Relaxed structures from a DFT study of perovskite SrTiO3 with 2 La for Sr and 1 Sr vacancy in 8 formula units; lowest arrangement found, stress-free

They can include metastable forms, forms that only their symmetry keeps from distorting, and reference structures, such as a clean host or a free molecule. Many lattices were held, and may come from another functional. Learned potentials proposed many of the starting structures, and made any amorphous part.

A crystal, started in the perovskite structure (La2Sr5Ti8O24), loosely relaxed in PBEsol with the lattice free:
{"group": "Pm", "cell": {"a": 7.764, "b": 7.727, "c": 7.774, "beta": 90.16}, "sites": [["La", "1a", 0.9961, 0, 0.0058], ["La", "1b", 0.0001, 0.5, 0.0011], ["O", "1a", 0.221, 0, 0.7754], ["O", "1a", 0.2569, 0, 0.2179], ["O", "1a", 0.7438, 0, 0.2536], ["O", "1a", 0.7852, 0, 0.7456], ["O", "1b", 0.2261, 0.5, 0.2588], ["O", "1b", 0.2688, 0.5, 0.7345], ["O", "1b", 0.7371, 0.5, 0.771], ["O", "1b", 0.776, 0.5, 0.2265], ["O", "2c", 0.0004, 0.23, 0.242], ["O", "2c", 0.0012, 0.2743, 0.7583], ["O", "2c", 0.2397, 0.2414, 0.4992], ["O", "2c", 0.2416, 0.2706, 0.9988], ["O", "2c", 0.5003, 0.2748, 0.2423], ["O", "2c", 0.501, 0.2382, 0.7609], ["O", "2c", 0.7582, 0.2725, 0.4999], ["O", "2c", 0.7588, 0.2328, 0.9997], ["Sr", "1a", 0.5013, 0, 0.0017], ["Sr", "1a", 0.9999, 0, 0.5001], ["Sr", "1b", 0.0029, 0.5, 0.5037], ["Sr", "1b", 0.4974, 0.5, 0.9981], ["Sr", "1b", 0.4997, 0.5, 0.5024], ["Ti", "2c", 0.2529, 0.2478, 0.7489], ["Ti", "2c", 0.2539, 0.2469, 0.2576], ["Ti", "2c", 0.7443, 0.2469, 0.7479], ["Ti", "2c", 0.7446, 0.2471, 0.2572]]}

A crystal, started in the perovskite structure (La2Sr5Ti8O24), loosely relaxed in PBEsol with the lattice free:
{"group": "Pmm2", "cell": {"a": 7.73, "b": 7.737, "c": 7.811}, "sites": [["La", "1b", 0, 0.5, 0.0108], ["La", "1d", 0.5, 0.5, 0.506], ["O", "2e", 0.2313, 0, 0.7564], ["O", "2e", 0.2812, 0, 0.2405], ["O", "2f", 0.2213, 0.5, 0.2435], ["O", "2f", 0.2825, 0.5, 0.7435], ["O", "2g", 0, 0.2362, 0.2321], ["O", "2g", 0, 0.2897, 0.7602], ["O", "2h", 0.5, 0.2267, 0.7417], ["O", "2h", 0.5, 0.2827, 0.2539], ["O", "4i", 0.252, 0.257, 0.9963], ["O", "4i", 0.2566, 0.2624, 0.497], ["Sr", "1a", 0, 0, 0.0017], ["Sr", "1b", 0, 0.5, 0.5036], ["Sr", "1c", 0.5, 0, 0.501], ["Sr", "1c", 0.5, 0, 0.9942], ["Sr", "1d", 0.5, 0.5, 0.0026], ["Ti", "4i", 0.2471, 0.2459, 0.7518], ["Ti", "4i", 0.2471, 0.2454, 0.2578]]}

A crystal, started in the perovskite structure (La2Sr5Ti8O24), loosely relaxed in PBEsol with the lattice free:
{"group": "C2", "cell": {"a": 10.97, "b": 11.0, "c": 7.731, "beta": 90.08}, "sites": [["La", "2a", 0, 0.514, 0], ["La", "2b", 0, 0.51, 0.5], ["O", "2a", 0, 0.2859, 0], ["O", "2a", 0, 0.7632, 0], ["O", "2b", 0, 0.2431, 0.5], ["O", "2b", 0, 0.7353, 0.5], ["O", "4c", 0.117, 0.3913, 0.2715], ["O", "4c", 0.1173, 0.6264, 0.7667], ["O", "4c", 0.1235, 0.3845, 0.7286], ["O", "4c", 0.1245, 0.6333, 0.2316], ["O", "4c", 0.1262, 0.8831, 0.2739], ["O", "4c", 0.1274, 0.1359, 0.7595], ["O", "4c", 0.1316, 0.8773, 0.7282], ["O", "4c", 0.1339, 0.1423, 0.2406], ["O", "4c", 0.236, 0.4905, 0.9996], ["O", "4c", 0.2442, 0.5252, 0.4997], ["Sr", "2b", 0, 0.0109, 0.5], ["Sr", "4c", 0.2474, 0.2596, 0.5011], ["Sr", "4c", 0.2494, 0.7597, 0.0006], ["Ti", "4c", 0.0001, 0.7657, 0.7528], ["Ti", "4c", 0.0002, 0.2573, 0.7522], ["Ti", "4c", 0.2451, 0.0111, 0.2468], ["Ti", "4c", 0.2453, 0.0113, 0.753]]}

A crystal, started in the perovskite structure (2 La, 24 O, 5 Sr and 8 Ti atoms), loosely relaxed in PBEsol with the lattice free:
39
Lattice="7.788 -0.0012 0.0019 -0.0012 7.7443 0.0008 0.0019 0.0008 7.7344" pbc="T T T"
Sr 3.882 0.01 0.043
Sr 7.729 0.006 0.03
O 5.823 1.759 0.01
O 1.973 2.206 0.007
La 3.89 3.881 0.038
Sr 7.763 3.879 0.033
O 1.99 5.549 0.008
O 5.8 5.992 0.011
O 1.887 0.005 1.69
O 5.775 3.876 1.704
O 3.9 2.012 1.872
O 3.899 5.738 1.894
O 0.006 5.754 1.936
Ti 1.942 1.904 2.005
Ti 5.81 1.912 1.996
O 0.007 1.999 1.955
Ti 5.81 5.85 1.997
Ti 1.941 5.856 2.002
O 5.946 0.004 2.095
O 2.052 3.877 2.17
Sr 0.02 0.01 3.905
O 1.942 1.814 3.879
O 5.812 2.25 3.879
Sr 0.027 3.879 3.897
La 3.874 3.882 3.912
O 5.827 5.505 3.88
O 1.92 5.941 3.88
O 1.978 3.877 5.581
O 5.885 0.004 5.666
O 0.006 1.942 5.796
Ti 1.943 1.913 5.823
Ti 5.814 1.912 5.818
O 3.895 5.664 5.849
O 0.004 5.812 5.816
Ti 1.944 5.852 5.822
Ti 5.815 5.855 5.816
O 3.897 2.086 5.869
O 1.935 0.005 6.077
O 5.836 3.876 6.055

A crystal, started in the perovskite structure (La2Sr5Ti8O24), relaxed in PBEsol with the lattice free:
{"group": "P-4m2", "cell": {"a": 7.74, "c": 7.784}, "sites": [["La", "1a", 0, 0, 0], ["La", "1d", 0, 0, 0.5], ["O", "4h", 0.2413, 0.2413, 0], ["O", "4i", 0.2391, 0.2391, 0.5], ["O", "4j", 0, 0.2128, 0.2498], ["O", "4j", 0, 0.2714, 0.7475], ["O", "4k", 0.2167, 0.5, 0.2433], ["O", "4k", 0.2666, 0.5, 0.7619], ["Sr", "1b", 0.5, 0.5, 0], ["Sr", "2g", 0, 0.5, 0.5007], ["Sr", "2g", 0, 0.5, 0.9934], ["Ti", "8l", 0.2542, 0.2547, 0.747]]}

A crystal, started in the perovskite structure (La2Sr5Ti8O24), relaxed in r2SCAN+rVV10 with the lattice free:
{"group": "P-4m2", "cell": {"a": 7.76, "c": 7.789}, "sites": [["La", "1a", 0, 0, 0], ["La", "1d", 0, 0, 0.5], ["O", "4h", 0.2431, 0.2431, 0], ["O", "4i", 0.2392, 0.2392, 0.5], ["O", "4j", 0, 0.2184, 0.2494], ["O", "4j", 0, 0.2666, 0.7486], ["O", "4k", 0.2207, 0.5, 0.2436], ["O", "4k", 0.2629, 0.5, 0.76], ["Sr", "1b", 0.5, 0.5, 0], ["Sr", "2g", 0, 0.5, 0.501], ["Sr", "2g", 0, 0.5, 0.9948], ["Ti", "8l", 0.2548, 0.2551, 0.7468]]}

A crystal, started in the perovskite structure (La2Sr5Ti8O24), relaxed in LDA with the lattice free:
{"group": "P-4m2", "cell": {"a": 7.673, "c": 7.721}, "sites": [["La", "1a", 0, 0, 0], ["La", "1d", 0, 0, 0.5], ["O", "4h", 0.2412, 0.2412, 0], ["O", "4i", 0.2391, 0.2391, 0.5], ["O", "4j", 0, 0.2126, 0.2498], ["O", "4j", 0, 0.2718, 0.7473], ["O", "4k", 0.2153, 0.5, 0.243], ["O", "4k", 0.2671, 0.5, 0.7629], ["Sr", "1b", 0.5, 0.5, 0], ["Sr", "2g", 0, 0.5, 0.5008], ["Sr", "2g", 0, 0.5, 0.9928], ["Ti", "8l", 0.2544, 0.2545, 0.7471]]}
